Relaxed structures from a DFT study of these cases:
- an N vacancy with added 2 H near the interface of Si3N4 on Si(001)
- an N vacancy near the interface of Si3N4 on Si(001)

They can include metastable forms and reference structures, such as a clean host or a free molecule. Learned potentials proposed many of the starting structures, and made any amorphous part.

A periodic cell (H20N71Si163, charge +3), relaxed in r2SCAN:
254
Lattice="11.5491 0 0 0 11.5491 0 0.5542 0.4135 28.1478" pbc="T T T"
N 6.851 3.513 0.023
N 11.402 4.993 0.078
Si 6.566 8.935 0.055
N 6.574 10.627 0.147
H 0.08 5.971 0.223
N 4.029 3.915 0.465
N 4.159 0.207 0.583
Si 9.721 0.426 0.816
Si 9.925 4.521 0.963
Si 9.713 8.438 0.981
Si 2.468 3.444 1.133
Si 5.633 3.785 1.209
Si 2.548 11.518 1.242
Si 2.801 7.723 1.328
Si 5.647 11.404 1.422
Si 5.2 7.823 1.548
Si 9.959 2.35 2.238
Si 2.113 5.66 2.346
Si 9.757 6.358 2.381
Si 5.873 5.795 2.509
Si 9.616 10.171 2.509
Si 5.988 1.913 2.588
Si 2.146 9.627 2.589
Si 2.256 1.808 2.716
Si 5.703 9.658 2.944
Si 8.025 2.164 3.738
Si 0.173 6.046 3.697
Si 0.196 2.15 3.798
Si 7.86 6.043 3.772
Si 0.081 9.887 3.775
Si 3.953 5.766 3.886
Si 7.8 9.857 3.97
Si 4.137 1.938 4.057
Si 3.818 9.747 4.226
Si 0.168 4.115 5.127
Si 7.914 4.082 5.131
Si 0.15 7.923 5.147
Si 0.15 0.23 5.204
Si 7.88 0.279 5.24
Si 7.841 7.881 5.247
Si 4.033 3.93 5.316
Si 3.946 7.692 5.319
Si 3.991 0.127 5.503
Si 9.813 4.074 6.527
Si 9.794 0.198 6.606
Si 2.05 4.048 6.573
Si 6.008 4.047 6.57
Si 2.005 7.871 6.608
Si 5.917 7.854 6.601
Si 9.791 7.875 6.556
Si 1.995 0.223 6.691
Si 5.996 0.204 6.689
Si 9.796 2.164 7.925
Si 9.795 5.967 7.946
Si 9.799 9.791 7.947
Si 2.025 2.167 7.992
Si 5.959 2.159 7.987
Si 5.951 5.946 7.969
Si 2.048 5.952 7.963
Si 2.06 9.789 7.971
Si 5.959 9.772 7.972
Si 3.991 2.18 9.296
Si 7.891 2.175 9.318
Si 3.994 5.992 9.294
Si 7.87 5.985 9.321
Si 11.695 5.971 9.338
Si 4.005 9.8 9.299
Si 7.873 9.771 9.326
Si 11.7 9.775 9.345
Si 11.668 2.178 9.35
Si 4.002 0.206 10.588
Si 7.876 0.203 10.597
Si 11.708 0.202 10.621
Si 3.983 4.094 10.675
Si 7.861 4.088 10.71
Si 11.703 4.089 10.734
Si 4.005 7.886 10.699
Si 7.869 7.87 10.734
Si 11.723 7.859 10.742
Si 5.931 0.248 11.915
Si 2.09 0.237 11.952
Si 5.897 4.113 12.037
Si 9.781 11.705 11.957
Si 2.095 4.117 12.087
Si 9.777 4.114 12.081
Si 9.79 7.845 12.106
Si 2.107 7.885 12.12
Si 5.913 7.892 12.089
Si 9.783 2.093 13.246
Si 2.13 2.136 13.338
Si 5.866 2.141 13.302
Si 2.064 9.904 13.343
Si 5.96 9.918 13.298
Si 9.798 9.814 13.37
Si 5.898 5.967 13.511
Si 2.138 5.978 13.572
Si 9.792 5.971 13.568
Si 7.832 2.036 14.526
Si 11.702 2.065 14.568
Si 4.02 10.103 14.609
Si 7.854 9.787 14.694
Si 4.006 2.217 14.784
Si 11.707 9.865 14.753
Si 7.803 5.891 14.899
Si 11.752 5.992 14.942
Si 4.054 6.006 15.039
Si 7.87 3.778 16.042
Si 11.737 3.857 16.04
Si 4.121 8.259 15.952
Si 7.832 11.757 15.959
Si 11.576 0.276 16.067
Si 7.759 7.899 16.141
Si 3.908 0.345 16.192
Si 11.828 8.022 16.228
Si 4.064 3.941 16.447
Si 9.802 3.197 17.235
H 9.593 9.811 17.177
Si 9.732 8.317 17.299
Si 9.654 0.731 17.373
Si 1.976 3.239 17.45
Si 2.353 8.695 17.373
Si 5.962 11.732 17.384
Si 5.888 8.561 17.464
Si 1.812 0.419 17.581
Si 6.173 3.257 17.616
N 6.036 10.165 18.179
N 2.098 10.264 18.232
H 1.415 5.377 18.282
N 6.246 1.585 18.436
N 2.73 7.428 18.547
N 5.63 7.399 18.734
N 9.759 4.058 18.81
H 6.371 6.707 18.82
N 6.629 4.356 18.938
N 1.329 4.538 18.872
H 11.582 7.204 18.923
H 6.759 10.131 18.909
N 3.999 5.105 19.44
Si 4.166 6.844 19.406
N 11.102 9.876 19.467
Si 9.865 11.13 19.519
Si 1.342 7.401 19.582
Si 9.795 8.672 19.61
Si 8.203 4.081 19.653
Si 11.258 4.216 19.685
Si 1.22 10.127 19.715
Si 0.523 1.181 19.991
N 8.691 9.998 20.114
Si 6.416 1.684 20.196
Si 5.361 4.293 20.183
H 2.578 0.319 20.284
Si 2.487 4.915 20.303
N 0.437 2.833 20.461
N 7.823 2.62 20.583
N 1.649 8.778 20.584
N 10.565 0.623 20.655
N 5.101 2.692 20.706
N 1.73 6.348 20.819
N 1.749 11.55 20.808
N 9.312 7.717 20.99
H 6.13 8.656 21.044
H 3.979 10.133 20.982
H 10.003 1.377 21.061
N 8.409 5.032 21.081
N 10.976 5.005 21.218
N 4.149 7.171 21.188
N 6.017 0.542 21.494
H 6.533 5.774 21.596
Si 2.583 7.733 21.56
Si 8.35 9.157 21.619
N 5.784 5.094 21.654
Si 9.619 6.117 21.682
N 3.085 4.35 21.811
N 6.627 9.171 21.77
Si 11.271 3.418 21.956
Si 8.311 3.566 21.971
N 4.032 10.363 21.974
Si 4.94 1.781 22.172
Si 4.304 5.706 22.219
N 9.799 2.737 22.342
Si 5.754 10.553 22.317
N 3.226 1.536 22.402
Si 2.751 11.432 22.429
H 11.6 8.778 22.54
Si 2.535 3.071 22.838
H 11.026 11.51 22.818
N 0.84 2.963 23.133
N 11.319 7.952 23.058
N 2.422 8.066 23.147
N 8.972 9.497 23.242
N 9.321 6.375 23.418
N 8.018 3.777 23.682
N 5.476 2.019 23.828
Si 9.83 8.047 23.846
N 10.906 11.465 23.831
N 8.243 0.912 23.853
Si 9.121 2.383 23.88
N 4.229 5.921 23.917
Si 1.107 7.401 23.947
N 2.119 10.797 23.905
N 6.08 10.803 24.025
N 1.37 5.756 24.06
H 4.475 7.906 24.248
Si 9.236 11.041 24.189
N 3.084 3.501 24.375
Si 2.688 9.186 24.393
Si 6.616 0.863 24.464
H 0.605 5.24 24.488
Si 8.405 5.291 24.472
Si 2.832 5.182 24.741
N 4.327 8.786 24.735
Si 12.004 2.719 24.792
Si 0.784 11.509 24.822
N 7.058 6.271 24.883
N 10.302 2.489 25.034
Si 5.509 5.615 25.022
Si 4.478 2.771 25.074
Si 5.584 9.745 25.31
N 1.408 8.382 25.363
N 1.294 1.464 25.524
N 10.103 8.363 25.572
N 5.242 4.115 25.792
N 11.966 4.061 25.859
N 8.815 10.81 25.865
N 9.119 4.841 26.004
N 6.595 0.994 26.205
Si 10.328 3.692 26.225
N 11.883 10.677 26.186
N 3.93 1.702 26.31
N 6.994 8.816 26.293
Si 11.664 8.995 26.294
Si 6.783 7.049 26.446
Si 8.825 9.198 26.366
N 2.817 5.322 26.478
N 4.77 10.557 26.54
N 5.207 6.493 26.571
Si 2.308 1.694 26.934
Si 5.048 0.616 27.006
H 4.073 10.01 27.028
Si 8.019 11.916 27.041
Si 1.419 4.55 27.136
Si 4.444 5.043 27.068
H 10.299 3.229 27.614
Si 8.586 5.051 27.67
N 7.807 6.558 27.688
N 9.063 1.304 27.905
N 2.057 3.161 27.923
Si 12.009 11.036 27.86
H 2.977 8.322 28.045
N 2.038 11.869 28.003
H 7.727 2.955 28.104
H 8.398 7.284 28.081
N 8.847 8.983 28.078
N 11.614 9.204 28.062

A periodic cell (H20N71Si163, charge +3), relaxed in r2SCAN:
254
Lattice="11.5491 0 0 0 11.5491 0 0.5542 0.4135 28.1478" pbc="T T T"
N 6.86 3.505 0.032
Si 6.568 8.923 0.049
N 11.415 4.98 0.09
H 0.089 5.96 0.223
N 6.583 10.616 0.152
N 4.035 3.904 0.469
N 4.164 0.188 0.587
Si 9.729 0.417 0.81
Si 9.931 4.516 0.964
Si 9.718 8.429 0.976
Si 2.475 3.433 1.135
Si 5.638 3.781 1.213
Si 2.554 11.509 1.247
Si 2.801 7.722 1.332
Si 5.655 11.396 1.423
Si 5.201 7.822 1.549
Si 9.958 2.346 2.242
Si 2.115 5.66 2.352
Si 9.759 6.358 2.385
Si 5.874 5.796 2.513
Si 9.619 10.164 2.509
Si 5.988 1.911 2.593
Si 2.145 9.624 2.598
Si 2.257 1.806 2.723
Si 5.704 9.654 2.949
Si 8.024 2.174 3.742
Si 0.175 6.053 3.702
Si 0.196 2.159 3.802
Si 7.86 6.054 3.775
Si 0.079 9.894 3.779
Si 3.954 5.775 3.892
Si 7.8 9.868 3.971
Si 4.136 1.952 4.062
Si 3.818 9.759 4.229
Si 0.161 4.126 5.136
Si 7.91 4.096 5.137
Si 0.144 0.24 5.207
Si 7.876 0.292 5.242
Si 0.144 7.934 5.154
Si 4.028 3.944 5.325
Si 3.942 7.704 5.324
Si 7.837 7.894 5.252
Si 3.983 0.14 5.505
Si 9.805 4.095 6.539
Si 9.788 0.217 6.607
Si 2.044 4.068 6.581
Si 6.003 4.071 6.58
Si 2 7.893 6.612
Si 5.911 7.88 6.605
Si 9.784 7.898 6.564
Si 1.987 0.242 6.692
Si 5.988 0.226 6.686
Si 9.783 2.181 7.929
Si 2.011 2.186 7.996
Si 5.947 2.179 7.988
Si 2.035 5.977 7.97
Si 5.939 5.977 7.976
Si 9.778 5.994 7.957
Si 2.048 9.814 7.977
Si 5.944 9.803 7.974
Si 9.785 9.817 7.955
Si 3.979 2.204 9.297
Si 7.877 2.194 9.319
Si 3.982 6.028 9.3
Si 7.853 6.033 9.337
Si 11.681 6.007 9.345
Si 3.992 9.836 9.305
Si 7.855 9.814 9.328
Si 11.655 2.202 9.353
Si 11.688 9.809 9.35
Si 3.983 0.241 10.603
Si 7.852 0.235 10.62
Si 11.69 0.234 10.633
Si 3.964 4.123 10.669
Si 7.835 4.115 10.693
Si 11.68 4.118 10.729
Si 3.985 7.928 10.705
Si 7.838 7.934 10.748
Si 11.703 7.899 10.75
Si 5.904 0.283 11.941
Si 9.766 0.197 11.973
Si 2.07 0.28 11.969
Si 5.881 4.134 12.026
Si 2.074 4.153 12.076
Si 9.745 4.156 12.062
Si 2.089 7.935 12.128
Si 5.881 7.949 12.111
Si 9.767 7.924 12.109
Si 9.749 2.146 13.243
Si 2.099 2.188 13.347
Si 5.832 2.182 13.326
Si 9.802 9.878 13.419
Si 2.039 9.953 13.367
Si 5.898 9.974 13.356
Si 5.885 5.993 13.479
Si 9.734 6.028 13.519
Si 2.112 6.016 13.552
Si 7.808 2.071 14.536
Si 11.663 2.156 14.567
Si 7.829 9.818 14.698
Si 3.947 10.172 14.695
Si 3.965 2.289 14.808
Si 11.725 9.954 14.822
Si 7.772 5.917 14.89
Si 11.684 6.069 14.861
Si 4.056 6.018 14.992
Si 4.116 8.236 15.912
Si 11.644 3.999 15.982
Si 7.795 11.78 15.961
Si 11.604 0.409 16.119
Si 7.85 3.812 16.053
Si 7.729 7.923 16.134
Si 11.784 8.03 16.201
Si 3.825 0.468 16.288
Si 4.047 4.024 16.456
Si 9.791 3.246 17.248
H 9.56 9.813 17.168
Si 9.703 8.319 17.288
Si 2.334 8.434 17.322
Si 9.627 0.772 17.35
Si 1.868 3.667 17.442
Si 5.927 11.762 17.389
Si 5.849 8.552 17.459
Si 1.72 1.246 17.605
Si 6.17 3.28 17.636
N 2.22 9.981 18.202
N 5.942 10.174 18.174
H 3.167 10.342 18.318
N 6.25 1.595 18.444
N 2.725 7.24 18.523
N 5.609 7.384 18.724
N 9.807 4.048 18.84
N 1.343 4.545 18.919
H 6.39 6.746 18.852
H 11.544 7.103 18.927
H 6.629 10.139 18.936
N 6.665 4.348 18.96
N 11.173 9.847 19.321
Si 4.165 6.759 19.397
Si 9.942 11.107 19.436
N 4.04 5.028 19.451
Si 1.334 7.196 19.55
Si 9.853 8.645 19.588
Si 8.246 4.065 19.665
Si 11.343 4.209 19.707
Si 1.28 9.986 19.657
Si 0.675 1.226 19.971
N 8.796 9.997 20.116
Si 6.446 1.67 20.207
Si 5.401 4.267 20.211
H 2.688 11.742 20.183
Si 2.489 4.823 20.263
N 10.706 0.604 20.522
N 0.474 2.811 20.541
N 7.856 2.595 20.583
N 1.605 8.636 20.553
N 5.136 2.667 20.724
N 1.83 11.463 20.678
H 10.131 1.355 20.917
N 1.737 6.239 20.857
N 9.363 7.7 20.977
H 6.179 8.633 21.016
N 8.425 5.011 21.097
H 3.96 9.861 21.086
N 4.141 7.119 21.175
N 10.985 4.973 21.252
N 6.042 0.519 21.499
Si 2.552 7.631 21.546
H 6.542 5.762 21.632
Si 8.406 9.147 21.6
N 5.805 5.07 21.683
Si 9.646 6.09 21.687
N 6.678 9.164 21.73
N 3.115 4.293 21.808
Si 11.277 3.392 21.988
Si 8.337 3.537 21.977
N 4.069 10.322 21.983
Si 4.95 1.751 22.173
Si 4.299 5.654 22.215
Si 5.788 10.527 22.303
N 3.228 1.491 22.381
N 9.81 2.683 22.351
Si 2.775 11.386 22.388
H 11.613 8.723 22.515
Si 2.541 3.037 22.838
H 11.039 11.491 22.818
N 11.328 7.921 23.064
N 2.425 8.035 23.127
N 0.849 2.94 23.165
N 8.994 9.48 23.238
N 9.323 6.361 23.421
N 8.037 3.754 23.688
N 5.477 1.985 23.832
Si 9.84 8.026 23.847
N 10.913 11.455 23.829
N 8.249 0.887 23.861
Si 9.132 2.355 23.889
N 4.229 5.893 23.916
Si 1.119 7.372 23.947
N 2.115 10.772 23.865
N 6.099 10.772 24.018
N 1.376 5.728 24.069
H 4.478 7.882 24.244
Si 9.246 11.021 24.189
N 3.094 3.466 24.379
Si 2.696 9.162 24.362
Si 6.623 0.834 24.462
H 0.606 5.213 24.485
Si 8.41 5.274 24.47
Si 2.838 5.147 24.739
N 4.33 8.763 24.73
Si 12.009 2.694 24.812
Si 0.799 11.491 24.809
N 7.061 6.252 24.883
Si 5.51 5.594 25.016
N 10.304 2.463 25.054
Si 4.488 2.748 25.077
Si 5.588 9.722 25.302
N 1.421 8.364 25.353
N 1.307 1.439 25.533
N 10.114 8.344 25.574
N 5.252 4.094 25.794
N 11.966 4.037 25.878
N 8.83 10.791 25.869
N 9.124 4.83 26.008
N 6.601 0.968 26.205
Si 10.326 3.675 26.233
N 11.907 10.656 26.177
N 3.941 1.683 26.32
N 7 8.799 26.295
Si 11.678 8.976 26.285
Si 6.785 7.03 26.442
Si 8.835 9.178 26.366
N 2.824 5.295 26.478
N 4.779 10.535 26.539
N 5.209 6.475 26.57
Si 2.319 1.677 26.938
Si 5.056 0.593 27.008
H 4.061 9.994 27.004
Si 8.028 11.899 27.038
Si 1.426 4.533 27.142
Si 4.451 5.024 27.066
H 10.284 3.229 27.63
Si 8.591 5.044 27.67
N 7.806 6.546 27.691
N 9.067 1.291 27.907
N 2.064 3.143 27.932
Si 12.018 11.02 27.851
N 2.044 11.854 28.011
H 7.73 2.946 28.108
H 8.397 7.274 28.08
H 2.975 8.322 28.05
N 8.85 8.968 28.08
N 11.619 9.193 28.057

A periodic cell (H20N71Si163, charge +2, net moment 1 μB), relaxed in r2SCAN:
254
Lattice="11.5491 0 0 0 11.5491 0 0.5542 0.4135 28.1478" pbc="T T T"
N 6.859 3.52 0.025
N 11.404 5.005 0.074
Si 6.572 8.944 0.052
N 6.572 10.635 0.129
H 0.099 5.975 0.238
N 4.039 3.921 0.467
N 4.165 0.213 0.576
Si 9.72 0.44 0.805
Si 9.932 4.533 0.971
Si 9.718 8.451 0.98
Si 2.478 3.452 1.141
Si 5.643 3.792 1.216
Si 2.555 11.518 1.24
Si 2.811 7.727 1.327
Si 5.654 11.411 1.416
Si 5.209 7.829 1.546
Si 9.966 2.357 2.229
Si 2.122 5.665 2.344
Si 9.765 6.371 2.376
Si 5.884 5.804 2.51
Si 9.623 10.189 2.496
Si 5.995 1.917 2.586
Si 2.158 9.634 2.583
Si 2.265 1.807 2.711
Si 5.715 9.67 2.936
Si 8.034 2.168 3.734
Si 0.181 6.054 3.698
Si 0.202 2.152 3.793
Si 7.87 6.05 3.773
Si 0.091 9.891 3.77
Si 3.962 5.773 3.887
Si 7.815 9.857 3.964
Si 4.145 1.939 4.058
Si 3.833 9.746 4.222
Si 0.176 4.117 5.119
Si 7.923 4.086 5.127
Si 0.159 7.93 5.143
Si 0.159 0.232 5.199
Si 7.889 0.28 5.234
Si 7.849 7.888 5.245
Si 4.042 3.935 5.311
Si 3.95 7.701 5.319
Si 4 0.129 5.499
Si 9.822 4.075 6.525
Si 9.804 0.197 6.603
Si 2.057 4.047 6.568
Si 6.015 4.047 6.569
Si 2.013 7.866 6.608
Si 5.925 7.853 6.601
Si 9.801 7.874 6.556
Si 2.005 0.22 6.688
Si 6.006 0.203 6.687
Si 9.804 2.166 7.922
Si 9.803 5.967 7.946
Si 9.805 9.789 7.947
Si 2.031 2.168 7.988
Si 5.969 2.16 7.986
Si 5.959 5.948 7.968
Si 2.05 5.951 7.961
Si 2.064 9.786 7.971
Si 5.967 9.772 7.973
Si 3.999 2.175 9.295
Si 7.901 2.172 9.319
Si 11.678 2.174 9.35
Si 3.999 5.986 9.29
Si 7.878 5.98 9.324
Si 11.703 5.964 9.34
Si 4.012 9.797 9.3
Si 7.882 9.768 9.33
Si 11.709 9.771 9.347
Si 4.007 0.205 10.591
Si 7.884 0.203 10.602
Si 11.713 0.199 10.623
Si 3.987 4.091 10.675
Si 7.867 4.086 10.716
Si 11.709 4.085 10.737
Si 4.007 7.88 10.697
Si 7.873 7.866 10.739
Si 11.726 7.853 10.745
Si 5.938 0.243 11.917
Si 2.095 0.23 11.956
Si 5.899 4.107 12.04
Si 9.793 11.699 11.963
Si 2.101 4.108 12.091
Si 9.787 4.105 12.086
Si 9.797 7.837 12.111
Si 2.112 7.878 12.123
Si 5.914 7.884 12.089
Si 2.137 2.129 13.346
Si 5.862 2.139 13.307
Si 9.794 2.087 13.256
Si 2.069 9.897 13.349
Si 5.95 9.911 13.299
Si 9.803 9.808 13.377
Si 5.897 5.962 13.516
Si 2.142 5.971 13.579
Si 9.798 5.962 13.575
Si 7.836 2.037 14.515
Si 11.713 2.048 14.583
Si 4.02 10.103 14.62
Si 7.851 9.776 14.679
Si 4.007 2.195 14.798
Si 11.715 9.852 14.758
Si 7.807 5.883 14.899
Si 4.056 6.006 15.049
Si 11.758 5.98 14.954
Si 7.801 11.75 15.929
Si 7.881 3.772 16.044
Si 4.112 8.265 15.971
Si 11.6 0.256 16.085
Si 11.754 3.844 16.057
Si 7.76 7.895 16.136
Si 3.881 0.334 16.229
Si 11.838 8.012 16.239
Si 4.07 3.934 16.448
Si 9.812 3.149 17.224
H 9.597 9.789 17.182
Si 9.63 0.685 17.317
Si 9.736 8.294 17.296
Si 1.998 3.175 17.448
Si 2.349 8.707 17.405
Si 5.957 11.734 17.377
Si 5.899 8.572 17.457
Si 6.183 3.251 17.613
Si 1.793 0.378 17.661
N 6.05 10.17 18.176
H 1.431 5.329 18.322
N 2.085 10.243 18.289
N 6.257 1.585 18.437
N 2.741 7.423 18.563
N 5.657 7.421 18.745
N 9.781 3.988 18.832
H 6.392 6.723 18.821
N 6.65 4.353 18.939
N 1.345 4.509 18.934
H 11.593 7.177 18.93
H 6.793 10.135 18.887
N 4.033 5.134 19.439
Si 4.193 6.874 19.409
Si 9.815 11.102 19.446
N 11.083 9.874 19.488
Si 1.349 7.407 19.593
Si 9.797 8.659 19.606
Si 8.21 4.058 19.662
Si 11.257 4.229 19.678
Si 1.215 10.157 19.805
Si 0.518 1.003 20.049
N 8.656 9.968 20.078
Si 6.401 1.681 20.195
Si 5.382 4.302 20.183
Si 2.545 4.988 20.314
N 10.427 0.716 20.507
N 0.484 2.754 20.494
H 1.485 2.95 20.533
N 7.816 2.614 20.603
N 1.632 8.761 20.599
N 5.103 2.708 20.703
H 9.834 1.493 20.785
N 1.737 6.364 20.844
H 3.998 10.299 20.879
N 9.309 7.71 20.991
H 6.132 8.685 21.003
N 1.526 11.467 20.96
N 8.431 5.023 21.079
N 10.997 4.976 21.217
N 4.161 7.178 21.195
N 5.992 0.541 21.481
H 6.536 5.803 21.589
Si 2.6 7.764 21.568
Si 8.334 9.161 21.605
N 5.803 5.106 21.657
Si 9.617 6.124 21.69
N 3.09 4.351 21.81
N 6.609 9.175 21.76
N 3.991 10.377 21.899
Si 11.255 3.441 22.023
Si 8.297 3.57 21.985
Si 4.905 1.772 22.154
Si 4.325 5.725 22.227
N 9.797 2.752 22.348
Si 5.708 10.549 22.297
Si 2.658 11.434 22.308
N 3.189 1.551 22.367
H 11.611 8.758 22.513
H 11.057 11.477 22.806
Si 2.553 3.074 22.862
N 11.329 7.947 23.053
N 0.851 2.99 23.151
N 2.437 8.068 23.157
N 8.975 9.499 23.224
N 9.331 6.37 23.419
N 8.016 3.775 23.693
N 8.239 0.913 23.839
N 5.46 2.015 23.81
Si 9.839 8.057 23.838
N 10.913 11.476 23.816
Si 9.119 2.377 23.888
N 4.241 5.925 23.921
N 2.138 10.811 23.882
Si 1.119 7.412 23.954
N 6.066 10.802 24.003
N 1.377 5.764 24.073
Si 9.244 11.045 24.173
H 4.468 7.904 24.256
Si 6.605 0.858 24.443
N 3.097 3.514 24.387
Si 2.693 9.217 24.382
H 0.62 5.255 24.525
Si 8.412 5.292 24.482
N 4.329 8.793 24.725
Si 12.009 2.72 24.808
Si 2.841 5.194 24.751
Si 0.807 11.507 24.801
N 7.068 6.276 24.88
N 10.306 2.496 25.034
Si 5.522 5.616 25.027
Si 4.49 2.771 25.076
Si 5.585 9.75 25.299
N 1.413 8.398 25.361
N 1.307 1.467 25.52
N 10.108 8.374 25.561
N 5.255 4.116 25.794
N 8.818 10.816 25.849
N 11.972 4.065 25.866
N 9.127 4.843 26.009
N 6.594 0.995 26.184
Si 10.333 3.694 26.235
N 11.889 10.691 26.172
N 3.938 1.707 26.311
N 6.999 8.822 26.282
Si 11.67 9.011 26.289
Si 6.792 7.058 26.444
Si 8.83 9.207 26.358
N 2.827 5.329 26.484
N 4.773 10.561 26.531
N 5.218 6.495 26.569
Si 2.317 1.699 26.935
Si 5.053 0.617 27.003
H 4.078 10.011 27.02
Si 8.02 11.924 27.028
Si 1.427 4.556 27.144
Si 4.455 5.046 27.073
H 10.312 3.227 27.619
Si 8.595 5.057 27.678
N 7.821 6.566 27.681
Si 12.01 11.053 27.848
N 9.063 1.314 27.886
N 2.067 3.166 27.925
H 2.989 8.326 28.042
N 2.045 11.873 27.997
H 7.74 2.963 28.113
H 8.407 7.294 28.078
N 8.852 8.992 28.069
N 11.615 9.222 28.053
